Relaxed structures from a DFT study of interstitial H in amorphous InGaZnO4

They can include metastable forms and reference structures, such as a clean host or a free molecule. Learned potentials proposed many of the starting structures, and made any amorphous part.

A periodic cell (24 Ga, 1 H, 24 In, 96 O and 24 Zn atoms, charge +1), relaxed in r2SCAN:
169
Lattice="12.9318 0 0 0 12.9318 0 0 0 12.9318" pbc="T T T"
O 11.125 1.628 0.091
O 4.626 8.64 0.132
In 7.756 3.492 0.169
Zn 2.763 9.035 0.219
Zn 11.179 6.05 0.405
O 0.198 6.289 0.393
In 6.393 7.174 0.374
O 7.94 1.381 0.498
O 1.628 11.878 0.476
O 2.55 1.587 0.631
Ga 3.322 5.477 0.7
O 7.762 5.553 0.696
O 5.048 0.919 0.764
Ga 1.425 3.013 0.901
O 1.067 9.131 0.949
Ga 0.218 10.804 1.012
In 5.609 10.212 1.163
O 4.915 5.943 1.383
In 11.032 3.236 1.533
Ga 8.699 11.575 1.55
Ga 0.628 7.522 1.7
Zn 10.505 8.618 1.705
O 2.244 4.399 1.806
Zn 2.585 12.807 1.8
O 0.033 2.569 1.976
O 8.954 3.347 1.994
O 6.745 8.622 1.976
O 6.875 11.792 1.959
O 10.885 5.307 2.235
O 9.585 10.169 2.349
O 4.085 11.331 2.308
In 8.754 5.444 2.522
O 9.657 12.855 2.493
O 1.952 6.769 2.718
O 12.615 11.075 2.74
In 5.272 0.203 2.793
In 8.417 1.488 2.77
O 12.194 8.117 2.818
O 9.431 7.419 3.022
O 6.444 1.891 3.124
Zn 5.344 5.478 3.112
O 3.049 0.741 3.395
Ga 1.499 5.037 3.431
In 8.119 8.964 3.489
Zn 10.909 11.678 3.464
O 2.409 9.204 3.615
Ga 12.925 2.32 3.825
O 11.127 2.708 3.834
O 7.115 5.039 3.81
Zn 0.42 9.633 3.791
Ga 3.655 10.529 3.945
Zn 3.242 2.571 3.956
In 11.181 6.573 3.961
O 4.552 3.909 4.134
O 1.492 3.314 4.206
Ga 2.823 7.537 4.297
O 12.828 5.404 4.417
O 4.64 6.935 4.36
O 5.308 9.864 4.448
O 0.259 0.707 4.634
In 6.446 3.14 4.777
O 9.483 5.162 4.937
O 5.451 12.693 4.858
Ga 1.988 0.224 5.043
O 8.521 2.247 4.983
O 2.364 5.786 5.021
O 8.243 10.357 4.973
Ga 10.033 3.336 5.133
O 7.371 7.599 5.166
Ga 5.588 8.246 5.236
Zn 6.654 11.308 5.188
O 2.731 11.492 5.204
O 10.702 11.948 5.353
Ga 7.659 5.759 5.539
Zn 4.206 5.259 5.594
O 0.25 9.571 5.691
O 3.072 1.532 5.856
Ga 0.815 5.41 6.05
O 11.218 7.19 5.977
O 3.102 8.177 6.175
Zn 12.11 12.861 6.238
O 6.131 4.869 6.278
Ga 9.398 11.106 6.394
In 4.809 0.572 6.638
Zn 8.088 1.252 6.635
Zn 1.583 10.669 6.593
O 6.267 2.143 6.666
H 2.371 7.728 6.652
Ga 12.546 8.233 6.714
O 7.786 12.218 6.75
O 10.51 3.531 6.881
O 0.615 3.807 6.888
O 1.016 12.593 6.95
O 5.831 8.749 6.995
In 10.365 5.647 7.109
O 0.84 6.826 7.218
O 9.573 9.381 7.163
O 3.474 4.536 7.259
O 8.368 6.142 7.31
In 7.892 8.294 7.289
In 2.34 2.741 7.358
In 5.357 3.7 7.981
O 11.763 1.051 8.078
In 4.104 9.003 8.055
O 10.214 11.653 8.091
O 2.417 10.132 8.21
O 4.139 1.909 8.337
In 12.103 3.229 8.312
O 5.153 12.355 8.33
O 12.345 8.727 8.466
O 8.54 1.173 8.626
O 11.589 5.319 8.707
Zn 2.872 5.699 8.757
Zn 10.695 9.831 8.75
In 7.184 12.316 8.812
Ga 10.237 0.347 8.914
In 0.671 0.15 8.958
O 1.256 2.291 9.096
Zn 12.805 6.716 9.109
O 3.247 7.462 9.176
Zn 7.772 5.865 9.334
O 7.527 7.794 9.266
O 6.708 4.169 9.531
Ga 4.448 0.663 9.732
In 1.145 9.518 9.722
O 4.021 4.369 9.77
O 0.022 11.268 9.769
O 7.738 10.733 9.934
Zn 7.529 2.331 10.007
O 5.136 9.366 9.966
O 11.288 2.975 10.223
O 1.331 5.394 10.172
O 3.086 12.346 10.241
O 6.309 0.747 10.425
Ga 6.93 9.137 10.384
O 9.296 5.835 10.536
O 10.195 9.321 10.576
In 2.27 3.479 10.666
O 10.232 12.796 10.713
O 0.191 7.851 10.825
Zn 4.108 10.81 10.938
Ga 10.092 4.242 10.96
Ga 5.351 4.577 11.021
O 0.198 0.678 11.103
O 3.59 1.76 11.119
In 4.096 7.771 11.056
Zn 9.274 10.916 11.147
O 2.653 9.494 11.231
O 8.759 2.967 11.32
Zn 11.957 11.984 11.289
O 5.59 6.331 11.43
Zn 9.21 7.632 11.372
Ga 12.184 2.24 11.667
Ga 1.054 6.452 11.695
Zn 11.714 8.909 11.758
In 2.115 0.291 11.879
O 7.531 8.469 11.993
O 0.74 3.251 12.133
O 5.908 3.242 12.165
Zn 9.514 0.882 12.317
O 5.426 11.269 12.275
In 6.591 0.008 12.542
O 3.473 4.041 12.455
O 2.7 6.807 12.469
O 10.894 4.346 12.601
O 11.876 10.656 12.651
O 8.592 11.856 12.669
Ga 4.308 2.339 12.791
O 10.554 7.794 12.914

A periodic cell (24 Ga, 1 H, 24 In, 96 O and 24 Zn atoms, charge +1), relaxed in HSE06:
169
Lattice="12.9318 0 0 0 12.9318 0 0 0 12.9318" pbc="T T T"
O 11.116 1.647 0.08
O 4.639 8.642 0.127
In 7.744 3.492 0.165
Zn 2.764 9.017 0.197
Zn 11.205 6.056 0.419
O 0.21 6.329 0.379
In 6.385 7.171 0.375
O 7.924 1.387 0.493
O 1.633 11.892 0.467
O 2.534 1.586 0.616
Ga 3.324 5.472 0.699
O 7.742 5.544 0.711
O 5.038 0.931 0.786
Ga 1.431 3.028 0.889
O 1.094 9.144 0.98
Ga 0.238 10.811 1.01
In 5.605 10.207 1.176
O 4.906 5.951 1.391
In 11.03 3.246 1.524
Ga 8.677 11.574 1.559
Ga 0.634 7.536 1.708
Zn 10.499 8.616 1.714
O 2.222 4.42 1.809
Zn 2.628 12.823 1.774
O 0.027 2.588 1.958
O 8.956 3.346 1.979
O 6.749 8.627 1.97
O 6.862 11.789 1.967
O 10.875 5.309 2.242
O 9.563 10.167 2.342
O 4.091 11.33 2.322
In 8.754 5.443 2.514
O 9.635 12.86 2.486
O 1.931 6.775 2.745
O 12.605 11.068 2.728
In 5.281 0.194 2.813
In 8.421 1.502 2.763
O 12.188 8.111 2.815
O 9.423 7.413 3.029
Zn 5.348 5.474 3.115
O 6.462 1.861 3.157
O 3.064 0.753 3.392
Ga 1.484 5.041 3.438
Zn 10.895 11.675 3.447
In 8.116 8.955 3.486
O 2.411 9.196 3.643
Ga 12.919 2.313 3.8
O 11.126 2.709 3.823
O 7.127 5.032 3.804
Zn 0.423 9.642 3.796
Zn 3.231 2.584 3.969
In 11.181 6.576 3.957
Ga 3.646 10.528 3.953
O 4.568 3.898 4.137
O 1.475 3.312 4.195
Ga 2.823 7.526 4.311
O 12.822 5.41 4.431
O 4.637 6.924 4.369
O 5.291 9.852 4.453
O 0.267 0.709 4.619
In 6.459 3.144 4.774
O 9.485 5.163 4.932
O 5.434 12.676 4.874
Ga 1.997 0.236 5.014
O 8.529 2.254 4.985
O 2.362 5.769 5.025
O 8.23 10.345 4.962
Ga 10.039 3.341 5.122
O 7.357 7.591 5.167
Ga 5.578 8.241 5.237
Zn 6.634 11.283 5.209
O 2.706 11.5 5.19
O 10.686 11.939 5.339
Ga 7.666 5.756 5.53
Zn 4.21 5.246 5.595
O 0.248 9.584 5.694
O 3.058 1.526 5.874
O 11.22 7.203 5.964
Ga 0.816 5.409 6.055
O 3.11 8.14 6.186
Zn 12.109 12.839 6.21
O 6.153 4.852 6.273
Ga 9.39 11.098 6.385
In 4.805 0.584 6.636
Zn 8.075 1.236 6.625
O 6.262 2.14 6.649
Zn 1.581 10.688 6.605
H 2.37 7.707 6.655
Ga 12.549 8.242 6.707
O 7.786 12.203 6.757
O 10.536 3.555 6.858
O 0.639 3.822 6.92
O 5.826 8.76 6.987
O 0.985 12.594 6.964
In 10.375 5.66 7.083
O 0.838 6.839 7.202
O 9.535 9.384 7.168
O 3.501 4.518 7.267
O 8.386 6.145 7.295
In 7.875 8.282 7.276
In 2.35 2.741 7.376
In 5.367 3.688 7.969
O 11.732 1.08 8.093
In 4.11 8.975 8.062
O 10.237 11.649 8.072
O 2.423 10.088 8.2
O 4.152 1.912 8.339
In 12.092 3.253 8.307
O 5.163 12.38 8.319
O 12.347 8.742 8.457
O 8.527 1.149 8.629
O 11.596 5.34 8.671
Zn 10.675 9.813 8.742
Zn 2.891 5.675 8.778
In 7.172 12.309 8.811
In 0.611 0.187 8.944
Ga 10.224 0.329 8.911
O 1.264 2.288 9.098
Zn 12.811 6.732 9.095
O 3.32 7.425 9.177
O 7.504 7.787 9.239
Zn 7.796 5.863 9.317
O 6.703 4.164 9.514
Ga 4.456 0.669 9.739
In 1.15 9.543 9.721
O 4.018 4.344 9.789
O 0.066 11.297 9.78
O 7.724 10.733 9.929
Zn 7.536 2.316 10.013
O 5.144 9.358 9.967
O 11.297 3.013 10.225
O 1.343 5.4 10.18
O 3.144 12.338 10.288
O 6.306 0.741 10.441
Ga 6.936 9.123 10.37
O 9.306 5.839 10.53
O 10.187 9.328 10.579
In 2.265 3.479 10.68
O 10.234 12.782 10.71
O 0.206 7.869 10.81
Ga 10.086 4.25 10.977
Ga 5.374 4.572 10.997
Zn 4.136 10.792 10.962
O 0.198 0.695 11.101
O 3.578 1.765 11.118
In 4.117 7.766 11.057
Zn 9.255 10.924 11.143
O 2.664 9.472 11.214
O 8.74 3 11.32
Zn 11.969 11.989 11.288
O 5.582 6.316 11.444
Zn 9.216 7.629 11.388
Ga 12.18 2.253 11.661
Ga 1.07 6.477 11.684
Zn 11.708 8.912 11.755
In 2.107 0.292 11.862
O 7.522 8.443 11.976
O 0.732 3.257 12.129
O 5.89 3.26 12.179
O 5.442 11.268 12.309
Zn 9.52 0.842 12.354
O 3.431 4.017 12.487
O 2.712 6.807 12.467
In 6.574 0.016 12.563
O 10.889 4.359 12.611
O 11.909 10.655 12.644
O 8.588 11.866 12.681
Ga 4.295 2.335 12.788
O 10.559 7.796 12.918

A periodic cell (24 Ga, 1 H, 24 In, 96 O and 24 Zn atoms, charge -1), relaxed in r2SCAN:
169
Lattice="12.9318 0 0 0 12.9318 0 0 0 12.9318" pbc="T T T"
O 10.494 7.85 0.032
O 11.118 1.653 0.102
In 7.806 3.532 0.09
O 4.579 8.645 0.16
In 6.379 7.186 0.315
Zn 2.72 9.105 0.27
O 7.97 1.413 0.438
Zn 11.128 6.104 0.409
O 0.141 6.303 0.511
O 1.583 11.925 0.506
O 7.786 5.589 0.642
O 2.588 1.58 0.677
Ga 3.313 5.49 0.709
O 5.1 0.993 0.819
Ga 1.461 3.013 0.917
O 1.006 9.152 0.973
Ga 0.18 10.839 1.035
In 5.58 10.221 1.128
O 4.951 5.899 1.317
In 11.061 3.29 1.505
Ga 8.677 11.545 1.557
O 2.249 4.415 1.832
Ga 0.6 7.556 1.778
Zn 10.438 8.611 1.789
O 6.825 8.658 1.837
Zn 2.606 12.809 1.826
O 8.967 3.37 1.949
O 6.848 11.817 1.873
O 0.047 2.595 1.986
O 10.859 5.342 2.24
O 4.063 11.346 2.276
O 9.533 10.174 2.423
In 8.74 5.476 2.488
O 9.65 12.845 2.466
In 8.449 1.509 2.722
O 1.932 6.78 2.762
O 12.582 11.08 2.771
In 5.29 0.14 2.876
O 12.146 8.132 2.881
Zn 5.371 5.465 3.062
O 9.359 7.435 3.105
O 6.488 1.797 3.191
O 3.082 0.728 3.438
Ga 1.505 5.059 3.459
In 7.965 8.966 3.534
O 2.39 9.195 3.539
Zn 10.852 11.638 3.483
Ga 0.007 2.335 3.838
O 11.141 2.732 3.823
O 7.142 5.036 3.773
Zn 0.43 9.657 3.82
Ga 3.681 10.471 3.914
Zn 3.256 2.556 3.992
In 11.15 6.567 4.007
O 4.592 3.868 4.099
O 1.514 3.325 4.221
O 5.396 9.78 4.154
O 4.652 6.848 4.265
Ga 2.846 7.561 4.34
O 12.815 5.385 4.434
O 0.274 0.729 4.665
In 6.497 3.133 4.763
O 9.492 5.168 4.941
O 5.449 12.527 4.938
O 8.567 2.239 4.977
O 8.222 10.313 5.04
Ga 1.992 0.194 5.09
Ga 10.056 3.355 5.136
O 2.359 5.819 5.071
O 2.714 11.446 5.139
O 7.196 7.59 5.229
Ga 5.362 8.316 5.3
O 10.709 11.938 5.371
Zn 4.261 5.269 5.521
Ga 7.674 5.784 5.522
Zn 6.5 11.03 5.529
O 0.337 9.48 5.713
O 3.078 1.503 5.906
O 3.555 8.423 5.929
O 11.21 7.183 6.013
Ga 0.821 5.375 6.067
O 6.231 4.781 6.225
Zn 12.135 12.834 6.267
Ga 9.409 11.08 6.413
Zn 8.12 1.196 6.601
O 6.307 2.082 6.641
Zn 1.694 10.579 6.588
In 4.827 0.545 6.65
Ga 12.592 8.17 6.755
O 7.805 12.19 6.804
O 10.56 3.544 6.876
O 0.639 3.763 6.898
O 5.947 9.361 6.869
O 1.057 12.528 6.934
O 3.595 4.477 7.17
In 10.384 5.657 7.176
In 7.84 8.391 7.196
O 9.603 9.367 7.19
O 8.392 6.184 7.287
O 0.751 6.714 7.281
In 2.392 2.765 7.404
In 5.447 3.671 7.916
H 4.866 6.853 7.874
In 4.118 8.813 7.983
O 11.823 1.007 8.086
O 10.254 11.636 8.105
O 2.521 10.109 8.212
In 12.134 3.179 8.324
O 4.197 1.952 8.357
O 5.161 12.4 8.392
Zn 3.502 5.968 8.51
O 12.374 8.688 8.489
O 8.584 1.173 8.621
O 11.524 5.242 8.826
Zn 10.754 9.799 8.751
In 7.194 12.337 8.843
Ga 10.28 0.331 8.92
In 0.801 0.062 8.97
O 1.297 2.269 9.12
O 7.427 7.829 9.146
Zn 0.014 6.538 9.16
Zn 7.773 5.927 9.267
O 2.812 7.554 9.34
O 6.706 4.202 9.503
In 1.216 9.372 9.675
O 0.095 11.184 9.747
Ga 4.461 0.719 9.759
O 3.98 4.475 9.755
O 5.055 9.312 9.94
Zn 7.577 2.341 9.993
O 7.686 10.736 9.963
O 11.296 2.917 10.225
O 3.016 12.429 10.194
Ga 6.862 9.121 10.318
O 6.34 0.791 10.449
O 1.101 5.335 10.384
O 9.276 5.894 10.507
O 10.198 9.328 10.583
In 2.248 3.58 10.659
O 10.251 12.762 10.718
Zn 4.059 10.843 10.838
Ga 10.168 4.314 10.873
O 0.145 7.872 10.913
Ga 5.364 4.622 10.963
O 0.192 0.616 11.086
O 3.613 1.797 11.139
In 3.965 7.806 11.088
Zn 9.248 10.897 11.137
O 8.784 3.084 11.24
Zn 11.993 11.897 11.222
O 2.618 9.588 11.302
O 5.513 6.385 11.388
Zn 9.212 7.665 11.369
Ga 12.193 2.175 11.652
Ga 0.967 6.474 11.805
Zn 11.706 8.936 11.801
In 2.107 0.345 11.904
O 7.499 8.462 11.912
O 0.767 3.122 12.15
O 5.906 3.323 12.154
O 5.351 11.319 12.235
Zn 9.559 0.788 12.362
O 3.421 4.037 12.481
O 2.636 6.833 12.543
In 6.574 0.018 12.575
O 10.896 4.411 12.564
O 11.823 10.693 12.689
O 8.596 11.843 12.676
Ga 4.333 2.374 12.805

A periodic cell (24 Ga, 1 H, 24 In, 96 O and 24 Zn atoms, charge -1), relaxed in HSE06:
169
Lattice="12.9318 0 0 0 12.9318 0 0 0 12.9318" pbc="T T T"
O 10.502 7.84 0.025
O 11.106 1.667 0.087
In 7.77 3.516 0.111
O 4.6 8.638 0.158
In 6.37 7.179 0.317
Zn 2.731 9.07 0.252
Zn 11.156 6.102 0.43
O 7.946 1.406 0.451
O 0.153 6.348 0.495
O 1.587 11.947 0.495
O 2.565 1.588 0.654
Ga 3.311 5.488 0.707
O 7.759 5.566 0.659
O 5.07 0.985 0.821
Ga 1.455 3.031 0.902
O 1.044 9.168 1.013
Ga 0.206 10.845 1.032
In 5.583 10.202 1.161
O 4.941 5.903 1.322
In 11.047 3.285 1.506
Ga 8.661 11.544 1.567
O 2.221 4.436 1.827
Ga 0.61 7.57 1.787
Zn 10.434 8.606 1.782
Zn 2.647 12.829 1.796
O 8.961 3.358 1.948
O 6.822 8.646 1.856
O 6.841 11.809 1.896
O 0.036 2.608 1.967
O 10.849 5.335 2.251
O 4.069 11.339 2.296
O 9.52 10.168 2.41
In 8.741 5.47 2.48
O 9.632 12.849 2.461
In 8.443 1.508 2.721
O 1.921 6.787 2.783
O 12.577 11.074 2.757
In 5.295 0.125 2.895
O 12.141 8.125 2.872
Zn 5.377 5.464 3.062
O 9.357 7.424 3.099
O 6.494 1.77 3.208
O 3.097 0.737 3.435
Ga 1.495 5.065 3.463
In 7.977 8.95 3.536
Zn 10.845 11.636 3.461
O 2.388 9.186 3.592
Ga 0.002 2.33 3.812
O 11.141 2.731 3.818
O 7.154 5.031 3.766
Zn 0.428 9.664 3.824
Ga 3.668 10.474 3.933
Zn 3.246 2.567 4.001
In 11.154 6.571 4
O 4.607 3.858 4.097
O 1.499 3.324 4.202
O 5.369 9.772 4.181
O 4.658 6.838 4.271
O 12.815 5.396 4.444
Ga 2.856 7.545 4.359
O 0.279 0.729 4.639
In 6.506 3.133 4.75
O 9.495 5.17 4.937
O 8.569 2.241 4.976
O 8.212 10.31 5.019
O 5.436 12.519 4.951
Ga 1.995 0.209 5.067
Ga 10.055 3.357 5.125
O 2.364 5.8 5.07
O 2.696 11.46 5.143
O 7.197 7.583 5.235
Ga 5.362 8.303 5.312
O 10.684 11.936 5.351
Zn 4.27 5.257 5.519
Ga 7.682 5.779 5.516
Zn 6.492 11.014 5.528
O 0.304 9.522 5.717
O 3.063 1.501 5.921
O 11.208 7.207 5.992
O 3.572 8.367 5.961
Ga 0.825 5.385 6.071
O 6.26 4.756 6.216
Zn 12.122 12.819 6.226
Ga 9.398 11.073 6.401
In 4.817 0.551 6.646
Zn 8.1 1.179 6.59
O 6.297 2.072 6.616
Zn 1.665 10.614 6.603
Ga 12.586 8.193 6.746
O 7.809 12.175 6.81
O 10.569 3.562 6.855
O 0.665 3.783 6.921
O 5.947 9.338 6.883
O 1.015 12.549 6.939
In 10.392 5.673 7.138
O 3.629 4.455 7.171
O 0.757 6.751 7.246
In 7.827 8.371 7.202
O 9.564 9.372 7.191
O 8.406 6.181 7.278
In 2.405 2.772 7.422
In 5.467 3.649 7.893
H 4.938 6.829 7.874
In 4.116 8.813 7.991
O 11.775 1.048 8.097
O 10.28 11.635 8.08
O 2.518 10.095 8.198
In 12.117 3.221 8.314
O 4.21 1.952 8.36
O 5.17 12.421 8.373
Zn 3.574 5.961 8.511
O 12.387 8.726 8.477
O 8.557 1.147 8.63
O 11.565 5.282 8.745
Zn 10.733 9.784 8.741
In 7.176 12.32 8.838
In 0.688 0.13 8.94
Ga 10.252 0.314 8.915
O 1.292 2.272 9.112
Zn 0.055 6.552 9.133
O 7.449 7.819 9.15
Zn 7.791 5.912 9.254
O 2.858 7.544 9.327
O 6.694 4.183 9.491
In 1.228 9.413 9.675
Ga 4.469 0.72 9.77
O 3.965 4.471 9.771
O 0.146 11.235 9.763
O 5.074 9.293 9.943
Zn 7.563 2.32 10.009
O 7.677 10.732 9.959
O 11.296 2.974 10.227
Ga 6.875 9.104 10.319
O 3.123 12.403 10.284
O 1.105 5.354 10.39
O 6.328 0.772 10.469
O 9.29 5.875 10.498
O 10.19 9.333 10.583
In 2.236 3.596 10.668
O 10.251 12.753 10.713
Ga 10.131 4.297 10.924
Ga 5.364 4.61 10.949
O 0.172 7.908 10.896
Zn 4.109 10.813 10.897
O 0.188 0.65 11.083
O 3.583 1.823 11.123
In 3.982 7.793 11.078
Zn 9.233 10.905 11.135
Zn 12.005 11.914 11.228
O 8.751 3.079 11.268
O 2.639 9.56 11.293
O 5.507 6.366 11.395
Zn 9.219 7.654 11.368
Ga 12.184 2.203 11.648
Ga 0.98 6.509 11.791
Zn 11.701 8.936 11.791
In 2.099 0.347 11.879
O 7.499 8.43 11.91
O 0.75 3.151 12.144
O 5.882 3.324 12.161
O 5.409 11.282 12.282
Zn 9.555 0.766 12.389
O 3.391 4.026 12.502
O 2.648 6.837 12.54
In 6.558 0.014 12.601
O 10.88 4.41 12.593
O 11.862 10.69 12.678
O 8.598 11.849 12.689
Ga 4.307 2.365 12.792

A periodic cell (24 Ga, 24 In, 96 O and 24 Zn atoms), relaxed in r2SCAN:
168
Lattice="12.9318 0 0 0 12.9318 0 0 0 12.9318" pbc="T T T"
O 10.529 7.829 0.022
O 11.097 1.659 0.096
In 7.752 3.519 0.145
O 4.617 8.63 0.105
Zn 2.742 8.989 0.192
In 6.394 7.174 0.321
Zn 11.167 6.08 0.409
O 0.188 6.295 0.41
O 7.928 1.404 0.484
O 1.611 11.894 0.476
O 2.518 1.597 0.628
Ga 3.323 5.481 0.687
O 7.787 5.579 0.679
O 5.027 0.959 0.827
Ga 1.421 3.05 0.883
O 1.056 9.128 0.951
Ga 0.219 10.81 1.026
In 5.568 10.206 1.155
O 4.959 5.875 1.302
In 11.016 3.276 1.523
Ga 8.671 11.565 1.553
Ga 0.61 7.529 1.728
O 2.252 4.415 1.815
Zn 10.438 8.613 1.769
Zn 2.647 12.819 1.765
O 6.812 8.646 1.854
O 6.841 11.812 1.894
O 0.023 2.635 1.972
O 8.936 3.364 1.99
O 10.855 5.342 2.236
O 4.053 11.34 2.286
O 9.534 10.178 2.397
In 8.732 5.469 2.531
O 9.638 12.856 2.478
O 1.942 6.782 2.729
In 8.419 1.502 2.772
O 12.16 8.113 2.833
O 12.592 11.055 2.752
In 5.29 0.14 2.882
Zn 5.346 5.451 3.06
O 9.365 7.442 3.103
O 6.449 1.824 3.2
O 3.071 0.742 3.395
Ga 1.502 5.068 3.44
In 7.982 8.979 3.525
Zn 10.864 11.642 3.457
O 2.384 9.188 3.632
Ga 12.922 2.357 3.823
O 11.119 2.732 3.835
O 7.113 5.029 3.818
Zn 0.413 9.625 3.807
Zn 3.244 2.572 3.943
Ga 3.663 10.495 3.926
In 11.154 6.577 3.994
O 4.558 3.892 4.128
O 1.503 3.336 4.208
O 4.647 6.857 4.218
O 5.364 9.794 4.182
Ga 2.862 7.547 4.349
O 12.813 5.396 4.417
O 0.263 0.735 4.625
In 6.446 3.148 4.795
O 9.473 5.184 4.943
O 5.433 12.543 4.94
Ga 1.992 0.221 5.008
O 8.526 2.255 4.995
O 8.214 10.321 5.035
Ga 10.025 3.36 5.138
O 2.335 5.831 5.057
O 7.188 7.603 5.235
O 2.702 11.474 5.157
Ga 5.373 8.303 5.284
O 10.698 11.944 5.345
Ga 7.615 5.789 5.549
Zn 6.499 11.054 5.517
Zn 4.206 5.294 5.558
O 0.307 9.499 5.706
O 3.062 1.518 5.855
O 11.267 7.164 6.014
O 3.639 8.259 6.036
Ga 0.794 5.393 6.059
Zn 12.107 12.863 6.227
O 6.114 4.863 6.288
Ga 9.402 11.097 6.398
In 4.801 0.571 6.642
Zn 8.075 1.226 6.627
Zn 1.594 10.67 6.581
O 6.26 2.134 6.672
Ga 12.63 8.172 6.754
O 7.795 12.206 6.796
O 10.499 3.552 6.887
O 0.574 3.771 6.87
O 5.96 9.393 6.87
O 1.004 12.583 6.942
In 10.344 5.665 7.14
O 3.445 4.528 7.219
In 7.842 8.405 7.199
O 9.602 9.373 7.179
In 2.316 2.734 7.344
O 8.362 6.19 7.289
O 0.807 6.712 7.326
In 5.318 3.711 7.973
In 4.152 9.042 7.966
O 11.759 1.051 8.08
O 10.255 11.653 8.082
O 2.413 10.109 8.186
O 4.117 1.921 8.338
In 12.079 3.219 8.317
O 5.134 12.379 8.358
O 12.36 8.71 8.484
O 8.539 1.175 8.633
Zn 2.8 5.754 8.655
O 11.502 5.291 8.791
Zn 10.715 9.827 8.75
In 7.163 12.324 8.836
Ga 10.232 0.341 8.915
In 0.678 0.138 8.956
O 1.248 2.293 9.098
O 3.351 7.463 9.104
O 7.282 7.796 9.101
Zn 12.759 6.673 9.16
Zn 7.731 5.919 9.284
O 6.69 4.179 9.507
Ga 4.43 0.68 9.739
O 3.991 4.404 9.749
In 1.14 9.502 9.695
O 0.021 11.26 9.772
O 5.102 9.425 9.941
O 7.75 10.72 9.911
Zn 7.525 2.337 9.998
O 11.255 2.966 10.224
O 1.317 5.421 10.173
O 3.027 12.373 10.217
Ga 6.896 9.136 10.305
O 6.298 0.76 10.444
O 9.241 5.883 10.514
In 2.262 3.502 10.649
O 10.201 9.319 10.582
O 10.22 12.789 10.717
Ga 10.081 4.292 10.918
O 0.166 7.853 10.853
Zn 4.062 10.83 10.913
Ga 5.354 4.587 10.973
In 4.099 7.782 11.002
O 0.167 0.683 11.099
O 3.586 1.764 11.128
Zn 9.256 10.904 11.15
O 2.631 9.479 11.212
O 8.736 3.031 11.291
Zn 11.949 11.975 11.283
O 5.588 6.339 11.392
Zn 9.222 7.645 11.401
Ga 12.16 2.247 11.662
Ga 1.044 6.46 11.711
Zn 11.712 8.927 11.79
In 2.082 0.312 11.877
O 7.515 8.456 11.898
O 0.717 3.259 12.116
O 5.88 3.279 12.167
Zn 9.507 0.849 12.34
O 5.351 11.307 12.281
O 3.409 4.025 12.46
O 2.7 6.814 12.456
In 6.549 0.019 12.591
O 10.867 4.391 12.576
O 11.867 10.674 12.67
O 8.582 11.856 12.671
Ga 4.294 2.352 12.803
